Relaxed structures: Ba2CdBi2

In Ba2CdBi2, every Cd atom was replaced by Zn, Sn or Pb. Each began in the structure of Ba2CdBi2, and the atoms and the lattice relaxed within its symmetry.

Ba2ZnBi2 (Cmc21), relaxed in HSE06 (VASP):
{"group": "Cmc2_1", "cell": {"a": 4.907, "b": 18.339, "c": 8.563}, "sites": [["Ba", "4a", 0, 0.0296, 0.5091], ["Ba", "4a", 0, 0.2097, 0.832], ["Bi", "4a", 0, 0.1621, 0.2252], ["Bi", "4a", 0, 0.4351, 0.3017], ["Zn", "4a", 0, 0.4138, 0.6556]]}

Ba2SnBi2 (Cmc21), relaxed in PBEsol (VASP):
{"group": "Cmc2_1", "cell": {"a": 4.719, "b": 22.113, "c": 7.378}, "sites": [["Ba", "4a", 0, 0.0326, 0.4673], ["Ba", "4a", 0, 0.1957, 0.8017], ["Bi", "4a", 0, 0.1853, 0.2834], ["Bi", "4a", 0, 0.4201, 0.2903], ["Sn", "4a", 0, 0.3938, 0.6808]]}

Ba2PbBi2 (Cmc21), relaxed in HSE06 (VASP):
{"group": "Cmc2_1", "cell": {"a": 4.887, "b": 22.046, "c": 7.693}, "sites": [["Ba", "4a", 0, 0.0343, 0.0245], ["Ba", "4a", 0, 0.1954, 0.699], ["Bi", "4a", 0, 0.186, 0.2257], ["Bi", "4a", 0, 0.4244, 0.2074], ["Pb", "4a", 0, 0.3957, 0.82]]}

Ba2PbBi2 (Cmc21), relaxed in PBEsol (VASP):
{"group": "Cmc2_1", "cell": {"a": 4.881, "b": 21.54, "c": 7.493}, "sites": [["Ba", "4a", 0, 0.0311, 0.4736], ["Ba", "4a", 0, 0.1963, 0.8022], ["Bi", "4a", 0, 0.1861, 0.2815], ["Bi", "4a", 0, 0.4225, 0.2828], ["Pb", "4a", 0, 0.3971, 0.6834]]}

Ba2PbBi2 (Cmc21), relaxed in r2SCAN (VASP):
{"group": "Cmc2_1", "cell": {"a": 4.895, "b": 22.159, "c": 7.654}, "sites": [["Ba", "4a", 0, 0.0341, 0.026], ["Ba", "4a", 0, 0.1954, 0.7], ["Bi", "4a", 0, 0.1867, 0.2234], ["Bi", "4a", 0, 0.4237, 0.2089], ["Pb", "4a", 0, 0.3952, 0.8182]]}

Ba2ZnBi2 (Cmc21), held on the lattice of Ba2CdBi2, relaxed in HSE06 (VASP):
{"group": "Cmc2_1", "cell": {"a": 5.019, "b": 18.711, "c": 8.558}, "sites": [["Ba", "4a", 0, 0.0273, 0.5093], ["Ba", "4a", 0, 0.2095, 0.8306], ["Bi", "4a", 0, 0.1611, 0.2278], ["Bi", "4a", 0, 0.4352, 0.3021], ["Zn", "4a", 0, 0.4135, 0.6537]]}

Ba2ZnBi2 (Cmc21), held on the lattice of Ba2CdBi2, relaxed in PBEsol (VASP):
{"group": "Cmc2_1", "cell": {"a": 4.981, "b": 18.4, "c": 8.378}, "sites": [["Ba", "4a", 0, 0.0266, 0.9891], ["Ba", "4a", 0, 0.2116, 0.6748], ["Bi", "4a", 0, 0.1606, 0.2732], ["Bi", "4a", 0, 0.4338, 0.1973], ["Zn", "4a", 0, 0.4157, 0.8419]]}

Ba2ZnBi2 (Cmc21), held on the lattice of Ba2CdBi2, relaxed in r2SCAN (VASP):
{"group": "Cmc2_1", "cell": {"a": 5.029, "b": 18.737, "c": 8.549}, "sites": [["Ba", "4a", 0, 0.0269, 0.9897], ["Ba", "4a", 0, 0.2104, 0.6708], ["Bi", "4a", 0, 0.1606, 0.2724], ["Bi", "4a", 0, 0.4347, 0.1976], ["Zn", "4a", 0, 0.4143, 0.846]]}
